Relaxed structures from a DFT study of Cu on Mo's site at the 1/2⟨111⟩ 71° mixed dislocation in Mo (Im-3m)

They can include metastable forms and reference structures, such as a clean host or a free molecule. Learned potentials proposed many of the starting structures, and made any amorphous part.

The defect in the dipole's cell (CuMo608), relaxed in PBEsol with the first 426 atoms held:
609
Lattice="37.2058 0 -0.4518 1.2365 31.0146 0.4354 0 0 8.1315" pbc="T T T"
Mo 36.503 13.11 -0.17
Mo 32.739 15.192 -0.154
Mo 25.064 1.937 -0.149
Mo 32.927 1.933 -0.083
Mo 28.993 4.07 -0.117
Mo 36.82 4.25 -0.085
Mo 21.181 4.267 -0.144
Mo 25.13 6.333 -0.12
Mo 32.86 6.316 -0.112
Mo 17.371 6.608 -0.111
Mo 28.992 8.49 -0.117
Mo 36.648 8.634 -0.127
Mo 21.357 8.67 -0.1
Mo 32.789 10.741 -0.128
Mo 25.204 10.775 -0.101
Mo 28.992 12.929 -0.115
Mo 21.506 13.174 -0.055
Mo 25.257 15.262 -0.067
Mo 13.905 9.036 0.001
Mo 17.725 11.089 -0.047
Mo 21.602 17.72 0.013
Mo 25.364 19.785 -0.009
Mo 10.41 11.468 0.111
Mo 25.914 24.302 0.098
Mo 22.092 26.64 0.133
Mo 6.924 9.01 0.228
Mo 2.95 15.581 0.2
Mo 26.207 28.594 0.22
Mo 22.271 30.952 0.219
Mo 3.434 6.584 0.337
Mo 3.089 11.046 0.273
Mo 30.236 26.26 0.323
Mo 30.23 30.675 0.32
Mo 3.693 2.279 0.429
Mo 7.634 4.643 0.438
Mo 34.261 28.602 0.422
Mo 38.205 30.953 0.424
Mo 34.562 24.32 0.545
Mo 11.747 2.535 0.604
Mo 19.779 2.158 0.719
Mo 15.888 4.507 0.737
Mo 11.963 6.821 0.708
Mo 35.222 15.301 0.719
Mo 35.098 19.82 0.652
Mo 31.366 21.813 0.748
Mo 27.685 1.873 0.775
Mo 35.569 2.031 0.842
Mo 31.592 4.093 0.797
Mo 23.794 4.17 0.767
Mo 27.705 6.286 0.785
Mo 35.445 6.386 0.794
Mo 19.969 6.503 0.786
Mo 31.546 8.502 0.784
Mo 23.896 8.584 0.795
Mo 16.336 8.886 0.841
Mo 27.727 10.72 0.792
Mo 35.31 10.815 0.764
Mo 20.198 10.967 0.831
Mo 31.505 12.939 0.774
Mo 23.987 13.062 0.827
Mo 27.742 15.172 0.808
Mo 31.481 17.376 0.753
Mo 27.792 19.628 0.838
Mo 20.321 15.509 0.894
Mo 24.059 17.587 0.887
Mo 24.305 22.133 0.948
Mo 9.275 9.206 1.041
Mo 12.848 11.391 0.952
Mo 1.182 26.657 0.961
Mo 5.542 11.198 1.137
Mo 1.664 17.777 1.082
Mo 28.678 24.198 1.081
Mo 24.753 26.512 1.052
Mo 20.862 28.861 1.069
Mo 24.936 30.825 1.146
Mo 6.079 6.699 1.244
Mo 1.978 8.735 1.219
Mo 1.771 13.242 1.159
Mo 28.894 28.484 1.185
Mo 2.253 4.361 1.279
Mo 32.871 30.719 1.268
Mo 2.436 0.066 1.365
Mo 6.379 2.417 1.367
Mo 33.007 26.376 1.351
Mo 36.948 28.74 1.36
Mo 10.405 4.759 1.465
Mo 37.551 19.973 1.516
Mo 37.207 24.435 1.452
Mo 18.37 0.067 1.57
Mo 22.428 2.039 1.639
Mo 14.434 2.425 1.569
Mo 37.691 15.438 1.589
Mo 33.953 17.482 1.607
Mo 33.717 22.009 1.561
Mo 30.302 1.872 1.702
Mo 26.396 4.1 1.68
Mo 34.199 4.157 1.712
Mo 18.549 4.379 1.656
Mo 30.28 6.28 1.691
Mo 22.553 6.41 1.687
Mo 14.726 6.717 1.691
Mo 26.442 8.519 1.693
Mo 34.1 8.553 1.686
Mo 18.83 8.77 1.719
Mo 30.258 10.707 1.687
Mo 22.694 10.862 1.719
Mo 26.483 12.975 1.71
Mo 34.012 13.005 1.66
Mo 30.241 15.144 1.683
Mo 30.231 19.551 1.678
Mo 15.277 11.234 1.798
Mo 19.039 13.299 1.776
Mo 22.786 15.382 1.77
Mo 26.517 17.452 1.752
Mo 22.916 19.93 1.836
Mo 26.736 21.983 1.788
Mo 11.562 9.219 1.891
Mo 23.269 24.411 1.9
Mo 7.973 11.368 1.982
Mo 4.231 13.387 2.03
Mo 27.464 26.366 2.005
Mo 23.527 28.731 1.992
Mo 0.83 6.478 2.149
Mo 4.482 8.855 2.097
Mo 0.609 10.919 2.105
Mo 27.591 30.718 2.084
Mo 1.02 2.149 2.216
Mo 4.919 4.491 2.198
Mo 8.834 6.815 2.218
Mo 31.571 28.487 2.169
Mo 35.532 30.827 2.206
Mo 9.07 2.532 2.331
Mo 31.807 24.203 2.282
Mo 35.722 26.528 2.302
Mo 36.159 22.164 2.403
Mo 17.114 2.289 2.507
Mo 13.177 4.653 2.495
Mo 36.503 13.11 2.54
Mo 36.41 17.632 2.47
Mo 32.668 19.651 2.517
Mo 25.064 1.937 2.562
Mo 32.927 1.933 2.628
Mo 28.993 4.07 2.593
Mo 36.82 4.25 2.625
Mo 21.181 4.267 2.567
Mo 25.13 6.333 2.59
Mo 32.86 6.316 2.599
Mo 17.371 6.608 2.6
Mo 28.992 8.49 2.594
Mo 36.648 8.634 2.584
Mo 21.357 8.67 2.61
Mo 32.789 10.741 2.583
Mo 25.204 10.775 2.61
Mo 28.992 12.929 2.596
Mo 32.739 15.192 2.556
Mo 25.257 15.262 2.644
Mo 28.991 17.365 2.607
Mo 29.079 21.8 2.609
Mo 13.905 9.036 2.712
Mo 17.725 11.089 2.663
Mo 21.506 13.174 2.656
Mo 21.602 17.72 2.723
Mo 25.364 19.785 2.702
Mo 2.414 28.87 2.735
Mo 10.41 11.467 2.822
Mo 25.915 24.302 2.808
Mo 22.092 26.64 2.843
Mo 6.924 9.01 2.939
Mo 2.95 15.581 2.911
Mo 26.207 28.594 2.931
Mo 22.271 30.952 2.93
Mo 3.434 6.584 3.047
Mo 3.089 11.046 2.983
Mo 30.236 26.26 3.034
Mo 30.23 30.675 3.031
Mo 3.693 2.279 3.139
Mo 7.634 4.643 3.148
Mo 34.261 28.602 3.132
Mo 38.205 30.953 3.135
Mo 11.747 2.535 3.315
Mo 34.562 24.32 3.256
Mo 19.779 2.158 3.43
Mo 15.888 4.507 3.448
Mo 11.963 6.821 3.419
Mo 35.222 15.301 3.429
Mo 35.098 19.82 3.363
Mo 27.685 1.873 3.485
Mo 31.592 4.093 3.508
Mo 23.794 4.17 3.477
Mo 27.705 6.286 3.495
Mo 35.445 6.386 3.505
Mo 19.969 6.503 3.497
Mo 31.546 8.502 3.495
Mo 23.896 8.584 3.505
Mo 27.727 10.72 3.502
Mo 35.31 10.815 3.475
Mo 20.198 10.967 3.542
Mo 31.505 12.939 3.485
Mo 23.987 13.062 3.537
Mo 27.742 15.172 3.518
Mo 31.481 17.376 3.464
Mo 27.792 19.628 3.548
Mo 31.366 21.813 3.458
Mo 35.569 2.031 3.553
Mo 16.336 8.886 3.552
Mo 20.321 15.509 3.605
Mo 24.059 17.587 3.598
Mo 12.848 11.391 3.662
Mo 24.305 22.133 3.658
Mo 1.182 26.657 3.671
Mo 9.274 9.205 3.752
Mo 5.542 11.198 3.848
Mo 1.664 17.777 3.792
Mo 28.677 24.197 3.791
Mo 24.753 26.512 3.762
Mo 20.862 28.861 3.78
Mo 1.978 8.735 3.929
Mo 1.771 13.242 3.869
Mo 28.894 28.484 3.895
Mo 24.936 30.825 3.857
Mo 2.253 4.361 3.99
Mo 6.079 6.699 3.954
Mo 32.871 30.719 3.978
Mo 2.436 0.066 4.075
Mo 6.379 2.417 4.078
Mo 33.007 26.376 4.062
Mo 36.948 28.74 4.071
Mo 10.405 4.759 4.176
Mo 37.551 19.973 4.227
Mo 37.207 24.435 4.163
Mo 18.37 0.067 4.28
Mo 22.428 2.039 4.349
Mo 14.434 2.425 4.279
Mo 37.691 15.438 4.299
Mo 33.953 17.482 4.318
Mo 33.717 22.009 4.271
Mo 30.302 1.872 4.413
Mo 26.396 4.1 4.39
Mo 34.199 4.157 4.423
Mo 18.549 4.379 4.367
Mo 30.28 6.28 4.402
Mo 22.553 6.41 4.398
Mo 14.726 6.717 4.402
Mo 26.442 8.519 4.404
Mo 34.1 8.553 4.396
Mo 18.83 8.77 4.429
Mo 30.258 10.707 4.397
Mo 22.694 10.862 4.429
Mo 26.483 12.975 4.42
Mo 34.012 13.005 4.37
Mo 30.241 15.144 4.393
Mo 30.231 19.551 4.388
Mo 15.277 11.234 4.509
Mo 19.039 13.299 4.487
Mo 22.786 15.382 4.48
Mo 26.517 17.452 4.462
Mo 22.916 19.93 4.547
Mo 26.736 21.983 4.498
Mo 11.562 9.219 4.602
Mo 23.269 24.411 4.61
Mo 7.973 11.368 4.693
Mo 4.231 13.387 4.741
Mo 27.464 26.366 4.715
Mo 23.527 28.731 4.703
Mo 4.482 8.855 4.808
Mo 0.609 10.919 4.816
Mo 27.591 30.718 4.794
Mo 1.02 2.149 4.926
Mo 4.919 4.491 4.909
Mo 0.83 6.478 4.86
Mo 8.834 6.815 4.928
Mo 31.571 28.487 4.879
Mo 35.532 30.827 4.917
Mo 9.07 2.532 5.041
Mo 31.806 24.204 4.992
Mo 35.722 26.528 5.012
Mo 36.159 22.164 5.113
Mo 17.114 2.289 5.218
Mo 13.177 4.653 5.205
Mo 36.41 17.632 5.18
Mo 32.668 19.651 5.228
Mo 25.064 1.937 5.272
Mo 32.927 1.933 5.338
Mo 28.993 4.07 5.304
Mo 36.82 4.25 5.336
Mo 21.181 4.267 5.277
Mo 25.13 6.333 5.301
Mo 32.86 6.316 5.309
Mo 17.371 6.608 5.31
Mo 28.992 8.49 5.304
Mo 36.648 8.634 5.294
Mo 21.357 8.67 5.321
Mo 32.788 10.741 5.293
Mo 25.204 10.775 5.32
Mo 28.992 12.929 5.307
Mo 36.503 13.11 5.251
Mo 32.739 15.192 5.267
Mo 28.991 17.365 5.318
Mo 29.079 21.8 5.319
Mo 13.905 9.036 5.422
Mo 17.725 11.089 5.374
Mo 21.506 13.174 5.366
Mo 25.257 15.262 5.354
Mo 21.602 17.721 5.434
Mo 25.364 19.785 5.412
Mo 2.414 28.87 5.445
Mo 10.41 11.467 5.532
Mo 25.914 24.302 5.519
Mo 6.924 9.01 5.649
Mo 2.95 15.581 5.621
Mo 22.092 26.64 5.554
Mo 26.207 28.594 5.641
Mo 22.271 30.952 5.64
Mo 3.089 11.046 5.694
Mo 30.235 26.26 5.744
Mo 30.23 30.675 5.741
Mo 3.693 2.279 5.85
Mo 3.434 6.584 5.758
Mo 34.261 28.602 5.843
Mo 38.205 30.953 5.845
Mo 7.634 4.642 5.859
Mo 11.747 2.535 6.025
Mo 34.561 24.32 5.966
Mo 19.779 2.158 6.14
Mo 11.963 6.821 6.129
Mo 35.222 15.301 6.14
Mo 35.098 19.82 6.073
Mo 27.685 1.873 6.196
Mo 31.592 4.093 6.218
Mo 23.794 4.17 6.188
Mo 15.888 4.507 6.158
Mo 27.705 6.286 6.206
Mo 35.445 6.386 6.215
Mo 19.969 6.503 6.207
Mo 31.546 8.502 6.205
Mo 23.896 8.584 6.216
Mo 27.727 10.72 6.213
Mo 35.31 10.815 6.185
Mo 31.505 12.939 6.195
Mo 23.987 13.062 6.248
Mo 27.742 15.172 6.229
Mo 31.481 17.376 6.174
Mo 31.366 21.813 6.169
Mo 35.569 2.031 6.263
Mo 16.336 8.886 6.262
Mo 20.198 10.967 6.252
Mo 20.321 15.509 6.315
Mo 24.059 17.587 6.308
Mo 27.792 19.628 6.259
Mo 12.848 11.39 6.373
Mo 24.305 22.133 6.369
Mo 1.182 26.657 6.382
Mo 9.274 9.206 6.463
Mo 1.664 17.777 6.503
Mo 28.677 24.197 6.502
Mo 24.753 26.512 6.473
Mo 20.862 28.861 6.49
Mo 1.978 8.735 6.64
Mo 5.542 11.198 6.558
Mo 1.771 13.242 6.58
Mo 28.894 28.484 6.606
Mo 24.936 30.826 6.567
Mo 2.253 4.361 6.7
Mo 6.079 6.699 6.665
Mo 32.871 30.719 6.689
Mo 2.436 0.066 6.786
Mo 6.379 2.417 6.789
Mo 33.007 26.376 6.772
Mo 36.948 28.74 6.781
Mo 10.405 4.758 6.887
Mo 37.551 19.973 6.937
Mo 37.207 24.435 6.873
Mo 18.37 0.067 6.991
Mo 14.434 2.425 6.99
Mo 37.691 15.438 7.009
Mo 33.953 17.482 7.028
Mo 33.717 22.009 6.981
Mo 30.302 1.872 7.124
Mo 22.428 2.039 7.06
Mo 26.396 4.1 7.101
Mo 34.199 4.157 7.134
Mo 18.549 4.379 7.078
Mo 30.28 6.28 7.113
Mo 22.553 6.41 7.109
Mo 14.726 6.717 7.113
Mo 26.442 8.519 7.115
Mo 34.1 8.553 7.107
Mo 18.83 8.77 7.14
Mo 30.258 10.707 7.108
Mo 22.694 10.862 7.14
Mo 26.483 12.975 7.131
Mo 34.012 13.005 7.081
Mo 30.241 15.144 7.104
Mo 30.231 19.551 7.098
Mo 15.277 11.234 7.22
Mo 19.039 13.299 7.198
Mo 22.786 15.382 7.191
Mo 26.517 17.452 7.172
Mo 26.736 21.983 7.208
Mo 11.562 9.219 7.313
Mo 22.916 19.93 7.257
Mo 23.269 24.411 7.32
Mo 7.973 11.368 7.404
Mo 27.464 26.366 7.425
Mo 23.527 28.731 7.413
Mo 4.482 8.855 7.519
Mo 0.609 10.919 7.527
Mo 4.231 13.387 7.452
Mo 27.591 30.718 7.504
Mo 1.02 2.149 7.637
Mo 4.919 4.491 7.62
Mo 0.83 6.478 7.571
Mo 8.834 6.815 7.639
Mo 31.571 28.487 7.589
Mo 35.532 30.827 7.627
Mo 31.807 24.204 7.702
Mo 35.722 26.528 7.722
Mo 9.07 2.532 7.752
Mo 36.159 22.164 7.823
Mo 17.114 2.289 7.929
Mo 13.177 4.653 7.916
Mo 36.41 17.632 7.89
Mo 32.668 19.651 7.938
Mo 28.991 17.365 8.028
Mo 29.078 21.8 8.029
Mo 2.414 28.87 8.156
Mo 14.124 13.568 0.037
Mo 17.855 15.638 0.018
Mo 10.4 15.878 0.106
Mo 21.809 22.249 0.071
Mo 6.689 13.538 0.183
Mo 7.771 0.298 0.522
Mo 15.706 0.194 0.642
Mo 16.582 13.432 0.901
Mo 5.074 28.986 0.947
Mo 9.161 13.645 1.036
Mo 12.898 15.851 0.98
Mo 16.651 17.96 0.962
Mo 9.139 18.083 1.012
Mo 20.441 20.052 0.958
Mo 5.337 20.206 1.024
Mo 12.921 20.286 0.992
Mo 1.457 22.284 1.022
Mo 16.742 22.434 0.991
Mo 9.079 22.516 0.997
Mo 20.67 24.515 1.003
Mo 5.202 24.631 0.994
Mo 12.944 24.745 0.996
Mo 16.842 26.845 1.021
Mo 9.052 26.921 0.989
Mo 12.955 29.139 1.013
Mo 5.42 15.719 1.071
Mo 10.411 0.342 1.468
Mo 19.134 17.846 1.843
Mo 11.65 13.655 1.892
Mo 7.904 15.829 1.944
Mo 15.383 15.76 1.854
Mo 11.65 18.094 1.903
Mo 15.433 20.245 1.89
Mo 7.857 20.279 1.916
Mo 19.28 22.349 1.891
Mo 3.998 22.385 1.913
Cu 11.652 22.526 1.906
Mo 7.785 24.7 1.899
Mo 15.507 24.683 1.908
Mo 3.823 26.768 1.873
Mo 19.458 26.751 1.932
Mo 11.649 26.942 1.905
Mo 7.717 29.083 1.873
Mo 15.575 29.078 1.934
Mo 4.14 17.91 1.959
Mo 5.109 0.192 2.293
Mo 13.05 0.299 2.414
Mo 14.123 13.569 2.747
Mo 17.855 15.638 2.728
Mo 10.401 15.88 2.816
Mo 6.633 18.018 2.839
Mo 14.157 18.046 2.791
Mo 2.828 20.101 2.845
Mo 17.943 20.159 2.78
Mo 10.377 20.298 2.818
Mo 21.811 22.249 2.781
Mo 6.546 22.465 2.815
Mo 14.217 22.498 2.812
Mo 2.607 24.541 2.801
Mo 18.083 24.607 2.811
Mo 10.353 24.75 2.812
Mo 6.447 26.858 2.786
Mo 14.242 26.914 2.821
Mo 10.341 29.14 2.796
Mo 6.688 13.536 2.893
Mo 18.211 28.978 2.859
Mo 7.77 0.299 3.232
Mo 15.704 0.192 3.352
Mo 16.581 13.434 3.612
Mo 9.16 13.643 3.747
Mo 12.899 15.85 3.691
Mo 16.651 17.959 3.673
Mo 9.136 18.079 3.726
Mo 20.443 20.052 3.668
Mo 5.335 20.206 3.734
Mo 12.893 20.336 3.684
Mo 1.459 22.284 3.731
Mo 16.746 22.435 3.705
Mo 9.141 22.516 3.688
Mo 20.671 24.515 3.713
Mo 5.201 24.63 3.704
Mo 12.912 24.69 3.686
Mo 16.843 26.846 3.731
Mo 9.051 26.925 3.703
Mo 5.073 28.987 3.657
Mo 12.956 29.14 3.723
Mo 5.42 15.719 3.781
Mo 10.41 0.34 4.179
Mo 11.649 13.656 4.604
Mo 15.383 15.759 4.565
Mo 19.133 17.847 4.554
Mo 11.651 18.093 4.614
Mo 15.433 20.243 4.601
Mo 7.855 20.279 4.628
Mo 19.283 22.349 4.602
Mo 3.996 22.385 4.625
Mo 11.648 22.527 4.634
Mo 7.784 24.698 4.611
Mo 15.508 24.684 4.621
Mo 3.825 26.768 4.584
Mo 19.458 26.75 4.643
Mo 11.65 26.944 4.616
Mo 7.716 29.085 4.585
Mo 15.575 29.079 4.646
Mo 7.903 15.827 4.656
Mo 4.141 17.909 4.67
Mo 5.111 0.19 5.004
Mo 13.049 0.301 5.124
Mo 17.856 15.637 5.438
Mo 14.123 13.567 5.457
Mo 10.398 15.878 5.526
Mo 6.633 18.016 5.549
Mo 14.15 18.058 5.495
Mo 17.946 20.161 5.49
Mo 10.385 20.312 5.522
Mo 21.808 22.249 5.491
Mo 6.559 22.465 5.518
Mo 14.197 22.498 5.516
Mo 2.605 24.542 5.51
Mo 18.085 24.606 5.521
Mo 10.362 24.736 5.518
Mo 6.447 26.861 5.495
Mo 14.235 26.903 5.523
Mo 10.34 29.142 5.506
Mo 6.689 13.538 5.603
Mo 2.827 20.099 5.555
Mo 18.214 28.979 5.568
Mo 7.771 0.3 5.944
Mo 15.704 0.191 6.063
Mo 16.581 13.434 6.323
Mo 12.9 15.85 6.402
Mo 16.651 17.959 6.383
Mo 9.145 18.094 6.441
Mo 20.443 20.051 6.38
Mo 5.334 20.208 6.446
Mo 12.913 20.299 6.418
Mo 1.46 22.284 6.443
Mo 16.728 22.434 6.42
Mo 9.097 22.515 6.424
Mo 20.672 24.516 6.425
Mo 5.2 24.63 6.416
Mo 12.935 24.729 6.422
Mo 16.843 26.848 6.443
Mo 9.06 26.91 6.417
Mo 5.072 28.986 6.369
Mo 12.956 29.14 6.435
Mo 9.161 13.642 6.458
Mo 5.418 15.718 6.493
Mo 10.412 0.34 6.889
Mo 11.65 13.656 7.313
Mo 15.384 15.757 7.274
Mo 19.133 17.846 7.264
Mo 11.648 18.094 7.323
Mo 15.435 20.245 7.309
Mo 7.857 20.278 7.336
Mo 19.282 22.349 7.311
Mo 3.995 22.384 7.333
Mo 11.649 22.529 7.308
Mo 7.784 24.701 7.319
Mo 15.509 24.681 7.328
Mo 3.824 26.767 7.294
Mo 11.647 26.944 7.324
Mo 7.717 29.083 7.293
Mo 7.903 15.829 7.364
Mo 4.141 17.91 7.379
Mo 19.457 26.751 7.353
Mo 15.576 29.08 7.354
Mo 5.111 0.19 7.715
Mo 13.05 0.3 7.835
Mo 14.159 18.043 8.21
Mo 17.944 20.159 8.201
Mo 6.542 22.466 8.233
Mo 2.606 24.54 8.222
Mo 18.084 24.607 8.233
Mo 6.446 26.86 8.207
Mo 14.244 26.918 8.238
Mo 10.34 29.142 8.217
Mo 6.633 18.017 8.26
Mo 2.826 20.1 8.266
Mo 10.405 20.351 8.258
Mo 14.153 22.499 8.253
Mo 10.384 24.698 8.253
Mo 18.212 28.98 8.28

The defect in the perfect supercell (CuMo215), relaxed in PBEsol with the first 36 atoms held:
216
Lattice="20.444 0 -0.9035 11.4997 19.9182 0 0 0 8.1315" pbc="T T T"
Mo 7.667 8.853 0
Mo 11.5 11.066 0
Mo 23 13.279 0
Mo 19.166 15.492 0
Mo 10.222 8.853 0.904
Mo 6.389 11.066 0.904
Mo 17.889 13.279 0.904
Mo 21.722 15.492 0.904
Mo 8.944 6.639 1.807
Mo 8.944 11.066 1.807
Mo 20.444 13.279 1.807
Mo 20.444 17.705 1.807
Mo 7.667 8.853 2.711
Mo 11.5 11.066 2.711
Mo 23 13.279 2.711
Mo 19.166 15.492 2.711
Mo 10.222 8.853 3.614
Mo 6.389 11.066 3.614
Mo 17.889 13.279 3.614
Mo 21.722 15.492 3.614
Mo 8.944 6.639 4.518
Mo 8.944 11.066 4.518
Mo 20.444 13.279 4.518
Mo 20.444 17.705 4.518
Mo 7.667 8.853 5.421
Mo 11.5 11.066 5.421
Mo 23 13.279 5.421
Mo 19.166 15.492 5.421
Mo 10.222 8.853 6.325
Mo 6.389 11.066 6.325
Mo 17.889 13.279 6.325
Mo 21.722 15.492 6.325
Mo 8.944 6.639 7.228
Mo 8.944 11.066 7.228
Mo 20.444 13.279 7.228
Mo 20.444 17.705 7.228
Mo 24.273 6.637 -0.903
Mo 7.664 0.001 0.001
Mo 15.336 0.003 0.001
Mo 3.83 2.214 -0.003
Mo 11.505 2.213 -0.002
Cu 19.166 2.213 0
Mo 7.665 4.426 0.001
Mo 15.337 4.425 0.001
Mo 22.996 4.424 -0.001
Mo 11.5 6.639 0.001
Mo 19.168 6.633 0
Mo 15.335 8.85 0.002
Mo 22.999 8.851 -0.002
Mo 19.167 11.063 0
Mo 7.667 13.281 0.001
Mo 15.334 13.277 0
Mo 11.498 15.498 0.001
Mo 26.834 15.494 0.003
Mo 15.328 17.709 0
Mo 23.001 17.707 0
Mo 30.665 17.712 0
Mo 2.551 0.002 0.903
Mo 10.223 0.001 0.903
Mo 6.384 2.213 0.906
Mo 14.059 2.213 0.907
Mo 10.224 4.426 0.903
Mo 17.881 4.441 0.911
Mo 6.388 6.638 0.904
Mo 14.06 6.636 0.904
Mo 21.719 6.636 0.905
Mo 17.89 8.847 0.903
Mo 14.055 11.068 0.904
Mo 21.722 11.064 0.903
Mo 10.222 13.282 0.903
Mo 25.555 13.279 0.904
Mo 14.053 15.495 0.902
Mo 29.388 15.498 0.904
Mo 17.888 17.706 0.903
Mo 25.56 17.708 0.904
Mo 29.38 19.907 0.91
Mo 5.105 0.002 1.807
Mo 12.781 0.002 1.808
Mo 20.42 0.042 1.781
Mo 1.292 2.214 1.814
Mo 8.948 2.213 1.807
Mo 16.654 2.213 1.784
Mo 5.105 4.425 1.807
Mo 12.781 4.425 1.808
Mo 20.422 4.388 1.783
Mo 16.611 6.639 1.809
Mo 20.445 8.848 1.806
Mo 5.111 8.852 1.807
Mo 12.778 8.854 1.808
Mo 16.611 11.064 1.808
Mo 24.277 11.066 1.807
Mo 12.777 13.28 1.808
Mo 16.609 15.493 1.806
Mo 24.278 15.493 1.808
Mo 12.775 17.708 1.809
Mo 28.11 17.706 1.809
Mo 7.667 0.001 2.711
Mo 15.335 0.004 2.712
Mo 3.831 2.214 2.712
Mo 11.502 2.213 2.71
Mo 19.162 2.212 2.728
Mo 7.668 4.424 2.711
Mo 15.336 4.423 2.713
Mo 22.995 4.427 2.711
Mo 3.83 6.638 2.71
Mo 11.502 6.638 2.711
Mo 19.168 6.636 2.711
Mo 15.333 8.851 2.714
Mo 22.998 8.85 2.709
Mo 19.167 11.062 2.71
Mo 7.666 13.28 2.712
Mo 15.333 13.281 2.71
Mo 11.499 15.498 2.711
Mo 26.834 15.494 2.714
Mo 15.33 17.707 2.71
Mo 23.002 17.706 2.711
Mo 2.551 0.001 3.614
Mo 10.222 0 3.613
Mo 17.89 0.004 3.617
Mo 6.389 2.213 3.615
Mo 14.072 2.213 3.611
Mo 21.719 2.213 3.614
Mo 10.222 4.427 3.613
Mo 17.891 4.424 3.615
Mo 6.387 6.638 3.615
Mo 14.06 6.639 3.614
Mo 21.714 6.625 3.608
Mo 17.889 8.848 3.614
Mo 14.057 11.065 3.616
Mo 21.721 11.066 3.612
Mo 10.221 13.283 3.615
Mo 25.557 13.281 3.615
Mo 14.053 15.494 3.613
Mo 29.387 15.496 3.613
Mo 10.223 17.709 3.615
Mo 17.887 17.707 3.614
Mo 25.559 17.707 3.614
Mo 5.107 0.004 4.516
Mo 12.78 0.003 4.519
Mo 20.442 0.003 4.517
Mo 8.944 2.213 4.518
Mo 16.613 2.213 4.518
Mo 5.108 4.423 4.516
Mo 12.782 4.423 4.519
Mo 20.443 4.423 4.515
Mo 16.621 6.623 4.524
Mo 24.274 6.638 4.518
Mo 20.445 8.849 4.519
Mo 5.112 8.852 4.516
Mo 12.777 8.852 4.52
Mo 16.612 11.066 4.519
Mo 24.276 11.064 4.518
Mo 12.777 13.279 4.517
Mo 16.611 15.493 4.516
Mo 24.277 15.493 4.52
Mo 12.767 17.722 4.512
Mo 28.118 17.72 4.524
Mo 7.666 -0.001 5.422
Mo 15.338 0 5.421
Mo 3.817 2.214 5.425
Mo 11.5 2.213 5.42
Mo 19.171 2.215 5.404
Mo 7.666 4.427 5.422
Mo 15.338 4.426 5.421
Mo 11.502 6.638 5.421
Mo 19.166 6.636 5.42
Mo 15.335 8.851 5.423
Mo 22.999 8.851 5.418
Mo 19.168 11.062 5.421
Mo 7.667 13.279 5.423
Mo 15.332 13.28 5.42
Mo 11.5 15.496 5.422
Mo 26.834 15.495 5.423
Mo 15.328 17.706 5.421
Mo 23.002 17.707 5.421
Mo 30.664 17.709 5.421
Mo 2.552 0.004 6.323
Mo 10.221 0.002 6.324
Mo 17.91 0.039 6.35
Mo 6.387 2.213 6.325
Mo 14.058 2.213 6.324
Mo 21.679 2.214 6.348
Mo 2.554 4.423 6.324
Mo 10.221 4.425 6.324
Mo 6.386 6.639 6.324
Mo 14.058 6.637 6.325
Mo 21.723 6.639 6.323
Mo 17.889 8.847 6.324
Mo 14.056 11.064 6.325
Mo 21.722 11.065 6.324
Mo 10.222 13.283 6.325
Mo 25.555 13.279 6.325
Mo 14.055 15.494 6.322
Mo 29.388 15.497 6.326
Mo 17.886 17.706 6.324
Mo 25.558 17.707 6.326
Mo 17.913 4.385 6.351
Mo 5.107 0.002 7.227
Mo 12.783 0.002 7.229
Mo 8.941 2.213 7.229
Mo 16.597 2.213 7.222
Mo 5.107 4.425 7.227
Mo 12.783 4.424 7.229
Mo 20.452 4.438 7.222
Mo 16.613 6.637 7.227
Mo 20.444 8.847 7.228
Mo 5.111 8.852 7.228
Mo 12.779 8.851 7.229
Mo 16.612 11.065 7.228
Mo 24.278 11.066 7.228
Mo 12.778 13.281 7.227
Mo 16.611 15.491 7.227
Mo 24.278 15.493 7.229
Mo 12.777 17.706 7.226
Mo 28.113 17.709 7.227
Mo 11.508 19.904 8.124
